Relaxed crystal structures

Cu2MoO4 (Fddd), relaxed in r2SCANh:
{"group": "Fddd", "origin": 2, "cell": {"a": 8.918, "b": 9.268, "c": 9.96}, "sites": [["Cu", "16g", 0.125, 0.125, 0.4903], ["Mo", "8a", 0.125, 0.125, 0.125], ["O", "32h", -0.0138, 0.2676, 0.4822]]}

Cu16Mo7O32Te (I222), relaxed in r2SCANh:
{"group": "I222", "cell": {"a": 9.107, "b": 9.906, "c": 18.173}, "sites": [["Cu", "4g", 0, 0.365, 0], ["Cu", "4h", 0.5, 0.1356, 0], ["Cu", "8k", 0.0031, 0.1351, 0.7479], ["Cu", "8k", 0.2481, 0.1103, 0.6254], ["Cu", "8k", 0.2484, 0.3825, 0.6242], ["Mo", "2a", 0, 0, 0], ["Mo", "4j", 0, 0.5, 0.2508], ["Mo", "8k", 0.2494, 0.2507, 0.3753], ["O", "8k", 0.1074, 0.1215, 0.5535], ["O", "8k", 0.1075, 0.3902, 0.6947], ["O", "8k", 0.109, 0.1078, 0.0547], ["O", "8k", 0.1111, 0.3946, 0.1959], ["O", "8k", 0.1383, 0.1415, 0.3223], ["O", "8k", 0.1415, 0.1438, 0.8194], ["O", "8k", 0.1419, 0.3575, 0.9301], ["O", "8k", 0.1425, 0.3609, 0.4296], ["Te", "2c", 0, 0, 0.5]]}

Cu16Mo7O28(SeO4) (I222), relaxed in r2SCANh:
{"group": "I222", "cell": {"a": 8.954, "b": 9.893, "c": 18.336}, "sites": [["Cu", "4g", 0, 0.3655, 0], ["Cu", "4h", 0.5, 0.1341, 0], ["Cu", "8k", 0.0046, 0.1344, 0.748], ["Cu", "8k", 0.2421, 0.099, 0.6227], ["Cu", "8k", 0.2472, 0.3801, 0.6253], ["Mo", "2a", 0, 0, 0], ["Mo", "4j", 0, 0.5, 0.2489], ["Mo", "8k", 0.2486, 0.2508, 0.3754], ["O", "8k", 0.1003, 0.1062, 0.5488], ["O", "8k", 0.1061, 0.3876, 0.6967], ["O", "8k", 0.111, 0.1076, 0.0545], ["O", "8k", 0.1167, 0.3984, 0.1942], ["O", "8k", 0.1368, 0.1412, 0.3224], ["O", "8k", 0.1403, 0.3579, 0.9292], ["O", "8k", 0.1414, 0.1423, 0.8203], ["O", "8k", 0.1405, 0.3613, 0.4292], ["Se", "2c", 0, 0, 0.5]]}

TlCu15Mo8O32 (C2), relaxed in r2SCANh:
{"group": "C2", "cell": {"a": 20.908, "b": 10.274, "c": 7.805, "beta": 110.09}, "sites": [["Tl", "2a", 0, 0, 0], ["Cu", "2a", 0, 0.7131, 0], ["Cu", "2b", 0, 0.2247, 0.5], ["Cu", "2b", 0, 0.4918, 0.5], ["Cu", "4c", 0.1213, 0.7698, 0.8865], ["Cu", "4c", 0.1221, 0.2693, 0.3874], ["Cu", "4c", 0.1318, 0.0003, 0.4095], ["Cu", "4c", 0.1321, 0.5005, 0.8891], ["Cu", "4c", 0.2375, 0.7398, 0.778], ["Cu", "4c", 0.2398, 0.4963, 0.2589], ["Mo", "2a", 0, 0.3726, 0], ["Mo", "2b", 0, 0.88, 0.5], ["Mo", "4c", 0.1218, 0.6204, 0.3883], ["Mo", "4c", 0.1452, 0.1362, 0.8557], ["Mo", "4c", 0.2473, 0.8838, 0.2439], ["O", "4c", 0.0407, 0.9849, 0.3886], ["O", "4c", 0.045, 0.4755, 0.8982], ["O", "4c", 0.057, 0.2687, 0.1622], ["O", "4c", 0.0571, 0.7186, 0.2371], ["O", "4c", 0.0618, 0.7801, 0.6552], ["O", "4c", 0.0686, 0.2132, 0.7214], ["O", "4c", 0.0878, 0.5145, 0.5147], ["O", "4c", 0.1259, 0.0418, 0.0136], ["O", "4c", 0.1535, 0.5103, 0.2622], ["O", "4c", 0.1712, 0.0194, 0.7218], ["O", "4c", 0.1794, 0.7796, 0.1188], ["O", "4c", 0.1853, 0.7201, 0.5377], ["O", "4c", 0.1874, 0.2823, 0.6122], ["O", "4c", 0.2062, 0.256, 0.9823], ["O", "4c", 0.217, 0.9783, 0.3881], ["O", "4c", 0.2185, 0.5033, 0.8685]]}

Cu2MoO4 (C2/c), no spin, relaxed in r2SCANh:
{"group": "C2/c", "cell": {"a": 7.719, "b": 10.211, "c": 6.112, "beta": 125.94}, "sites": [["Cu", "4e", 0, 0.0179, 0.25], ["Cu", "4e", 0, 0.7505, 0.25], ["Mo", "4e", 0, 0.3721, 0.25], ["O", "8f", 0.0806, 0.2652, 0.0968], ["O", "8f", 0.2123, 0.474, 0.4937]]}

Cu16Mo8O31S (P1), relaxed in r2SCANh:
{"group": "P1", "cell": {"a": 9.748, "b": 10.094, "c": 10.211, "alpha": 110.73, "beta": 87.14, "gamma": 119.18}, "sites": [["Cu", "1a", 0.1875, 0.125, 0.5722], ["Cu", "1a", 0.893, 0.8598, 0.4293], ["Cu", "1a", 0.9124, 0.5652, 0.5222], ["Cu", "1a", 0.1575, 0.3941, 0.4574], ["Cu", "1a", 0.9385, 0.6281, 0.8275], ["Cu", "1a", 0.6315, 0.3622, 0.6666], ["Cu", "1a", 0.6652, 0.0812, 0.7758], ["Cu", "1a", 0.8955, 0.9153, 0.7194], ["Cu", "1a", 0.6484, 0.0971, 0.0627], ["Cu", "1a", 0.3274, 0.8142, 0.9617], ["Cu", "1a", 0.4105, 0.5856, 0.034], ["Cu", "1a", 0.646, 0.3702, 0.9504], ["Cu", "1a", 0.4337, 0.6197, 0.3213], ["Cu", "1a", 0.1543, 0.3576, 0.1718], ["Cu", "1a", 0.1543, 0.0949, 0.2878], ["Cu", "1a", 0.4106, 0.8608, 0.2206], ["Mo", "1a", 0.7685, 0.1251, 0.4423], ["Mo", "1a", 0.3075, 0.8438, 0.5551], ["Mo", "1a", 0.4992, 0.6296, 0.6879], ["Mo", "1a", 0.0641, 0.3548, 0.8048], ["Mo", "1a", 0.2543, 0.1216, 0.9227], ["Mo", "1a", 0.8014, 0.8631, 0.0576], ["Mo", "1a", 1.002, 0.612, 0.1903], ["Mo", "1a", 0.5416, 0.3439, 0.3057], ["S", "1a", 0.1915, 0.8269, 0.1418], ["O", "1a", 0.8043, -0.0106, 0.4851], ["O", "1a", 0.3658, 0.7695, 0.3863], ["O", "1a", 0.6948, 0.2109, 0.5918], ["O", "1a", 0.9391, 0.9643, 0.2152], ["O", "1a", 0.1016, 0.0712, 0.7947], ["O", "1a", 0.1285, 0.6898, 0.5797], ["O", "1a", 0.9415, 0.28, 0.4122], ["O", "1a", 0.0389, 0.5103, 0.7916], ["O", "1a", 0.5283, 0.4785, 0.7074], ["O", "1a", 0.1319, 0.2841, 0.6437], ["O", "1a", 0.4256, 0.7045, 0.8413], ["O", "1a", 0.7039, 0.4217, 0.4359], ["O", "1a", 0.8461, 0.5019, 0.0481], ["O", "1a", 0.8806, 0.2052, 0.8253], ["O", "1a", 0.683, 0.78, 0.6681], ["O", "1a", 0.7687, 1.0005, 0.0144], ["O", "1a", 0.2608, -0.0535, 0.899], ["O", "1a", 0.8762, 0.7776, 0.9099], ["O", "1a", 0.2159, 0.2017, 0.0992], ["O", "1a", 0.4618, 0.9222, 0.6916], ["O", "1a", 0.629, 0.0177, 0.286], ["O", "1a", 0.6255, 0.7063, 0.082], ["O", "1a", 0.4345, 0.2669, 0.8898], ["O", "1a", 0.5404, 0.5069, 0.2812], ["O", "1a", 1.06, 0.484, 0.2169], ["O", "1a", 0.5563, 0.2205, 0.137], ["O", "1a", 0.9457, 0.701, 0.3502], ["O", "1a", 0.202, 0.4347, 0.9588], ["O", "1a", 0.3665, 0.5491, 0.5301], ["O", "1a", 0.3672, 0.2276, 0.3659], ["O", "1a", 0.2796, 0.9996, 0.5482]]}

NaCu15Mo8O32 (C2), relaxed in r2SCANh:
{"group": "C2", "cell": {"a": 17.278, "b": 10.389, "c": 9.944, "beta": 121.16}, "sites": [["Na", "2a", 0, 0, 0], ["Cu", "2a", 0, 0.6521, 0], ["Cu", "2b", 0, 0.1864, 0.5], ["Cu", "2b", 0, 0.4414, 0.5], ["Cu", "4c", 0.1141, 0.9461, 0.368], ["Cu", "4c", 0.1202, 0.7119, 0.8721], ["Cu", "4c", 0.1333, 0.2155, 0.3765], ["Cu", "4c", 0.1335, 0.4444, 0.8763], ["Cu", "4c", 0.2476, 0.6718, 0.7579], ["Cu", "4c", 0.2494, 0.9384, 0.7326], ["Mo", "2a", 0, 0.3181, 0], ["Mo", "2b", 0, 0.8199, 0.5], ["Mo", "4c", 0.1257, 0.5667, 0.3838], ["Mo", "4c", 0.1345, 0.0704, 0.8591], ["Mo", "4c", 0.2376, 0.8234, 0.2438], ["O", "4c", 0.0356, 0.7178, 0.6645], ["O", "4c", 0.0425, 0.4571, 0.3664], ["O", "4c", 0.0445, 0.9716, 0.8235], ["O", "4c", 0.0495, 0.2154, 0.167], ["O", "4c", 0.0797, 0.4221, 0.9962], ["O", "4c", 0.0837, 0.6573, 0.2086], ["O", "4c", 0.0879, 0.9255, 0.527], ["O", "4c", 0.0965, 0.1811, 0.7003], ["O", "4c", 0.1464, 0.922, 0.2174], ["O", "4c", 0.1639, 0.6705, 0.5477], ["O", "4c", 0.1668, 0.158, 0.0336], ["O", "4c", 0.1819, 0.4348, 0.7463], ["O", "4c", 0.2038, 0.7207, 0.0803], ["O", "4c", 0.2139, 0.4629, 0.4098], ["O", "4c", 0.2186, 0.2283, 0.5845], ["O", "4c", 0.2214, 0.961, 0.8867]]}

LiCu15Mo8O32 (C2), relaxed in r2SCANh:
{"group": "C2", "cell": {"a": 20.428, "b": 9.963, "c": 9.004, "beta": 116.13}, "sites": [["Li", "2a", 0, 0, 0], ["Cu", "2a", 0, 0.3464, 0], ["Cu", "2b", 0, 0.5746, 0.5], ["Cu", "2b", 0, 0.843, 0.5], ["Cu", "4c", 0.1224, 0.3212, 0.3653], ["Cu", "4c", 0.1219, 0.8287, 0.8688], ["Cu", "4c", 0.1259, 0.5935, 0.3745], ["Cu", "4c", 0.1333, 0.0962, 0.8653], ["Cu", "4c", 0.2478, 0.3431, 0.7449], ["Cu", "4c", 0.2498, 0.0751, 0.7486], ["Mo", "2a", 0, 0.7127, 0], ["Mo", "2b", 0, 0.2102, 0.5], ["Mo", "4c", 0.1242, 0.4586, 0.8761], ["Mo", "4c", 0.1262, 0.9568, 0.3774], ["Mo", "4c", 0.2488, 0.7067, 0.7518], ["O", "4c", 0.0517, 0.3171, 0.4358], ["O", "4c", 0.0521, 0.8266, 0.9432], ["O", "4c", 0.055, 0.6068, 0.1636], ["O", "4c", 0.0573, 0.1032, 0.6609], ["O", "4c", 0.0694, 0.5668, 0.7131], ["O", "4c", 0.071, 0.0537, 0.2073], ["O", "4c", 0.0705, 0.3497, 0.9312], ["O", "4c", 0.0719, 0.8496, 0.4343], ["O", "4c", 0.1783, 0.3522, 0.8183], ["O", "4c", 0.1779, 0.5648, 0.0421], ["O", "4c", 0.1788, 0.0698, 0.5375], ["O", "4c", 0.1818, 0.8482, 0.326], ["O", "4c", 0.1931, 0.8159, 0.8009], ["O", "4c", 0.194, 0.311, 0.2982], ["O", "4c", 0.1961, 0.5985, 0.5867], ["O", "4c", 0.2005, 0.1003, 0.08]]}

AgCu15Mo8O32 (C2), relaxed in r2SCANh:
{"group": "C2", "cell": {"a": 17.583, "b": 10.321, "c": 9.913, "beta": 120.75}, "sites": [["Ag", "2a", 0, 0, 0], ["Cu", "2a", 0, 0.7374, 0], ["Cu", "2b", 0, 0.266, 0.5], ["Cu", "2b", 0, 0.5254, 0.5], ["Cu", "4c", 0.122, 0.7962, 0.8726], ["Cu", "4c", 0.1231, 0.0285, 0.3779], ["Cu", "4c", 0.1285, 0.2945, 0.3767], ["Cu", "4c", 0.1284, 0.5271, 0.8753], ["Cu", "4c", 0.2487, 0.523, 0.2582], ["Cu", "4c", 0.2499, 0.7563, 0.7539], ["Mo", "2a", 0, 0.3996, 0], ["Mo", "2b", 0, 0.9037, 0.5], ["Mo", "4c", 0.1258, 0.648, 0.3802], ["Mo", "4c", 0.1313, 0.1529, 0.8649], ["Mo", "4c", 0.2467, 0.9054, 0.2488], ["O", "4c", 0.0384, 0.801, 0.6653], ["O", "4c", 0.0444, 0.541, 0.3693], ["O", "4c", 0.0458, 0.0486, 0.836], ["O", "4c", 0.0465, 0.3002, 0.1688], ["O", "4c", 0.0794, 0.5061, 0.0008], ["O", "4c", 0.0829, 0.7426, 0.2072], ["O", "4c", 0.0847, 0.0092, 0.5193], ["O", "4c", 0.0916, 0.2609, 0.703], ["O", "4c", 0.162, 0.0069, 0.2376], ["O", "4c", 0.1673, 0.2449, 0.038], ["O", "4c", 0.1673, 0.7516, 0.5451], ["O", "4c", 0.1739, 0.5161, 0.743], ["O", "4c", 0.2052, 0.8068, 0.0797], ["O", "4c", 0.2092, 0.5412, 0.3968], ["O", "4c", 0.2115, 0.3043, 0.5842], ["O", "4c", 0.2164, 0.0466, 0.8858]]}

Cu16WMo7O32 (I222), relaxed in r2SCANh:
{"group": "I222", "cell": {"a": 9.106, "b": 9.981, "c": 18.181}, "sites": [["Cu", "4g", 0, 0.366, 0], ["Cu", "4h", 0.5, 0.1349, 0], ["Cu", "8k", 0.0009, 0.1348, 0.7497], ["Cu", "8k", 0.2492, 0.1147, 0.6252], ["Cu", "8k", 0.2488, 0.3835, 0.6253], ["W", "2a", 0, 0, 0], ["Mo", "2c", 0, 0, 0.5], ["Mo", "4j", 0, 0.5, 0.25], ["Mo", "8k", 0.2498, 0.2498, 0.375], ["O", "8k", 0.1081, 0.3919, 0.6955], ["O", "8k", 0.109, 0.1071, 0.5546], ["O", "8k", 0.1097, 0.1074, 0.055], ["O", "8k", 0.1099, 0.3937, 0.1954], ["O", "8k", 0.1403, 0.1428, 0.3205], ["O", "8k", 0.1412, 0.1433, 0.8203], ["O", "8k", 0.1412, 0.3569, 0.4299], ["O", "8k", 0.1407, 0.357, 0.9296]]}
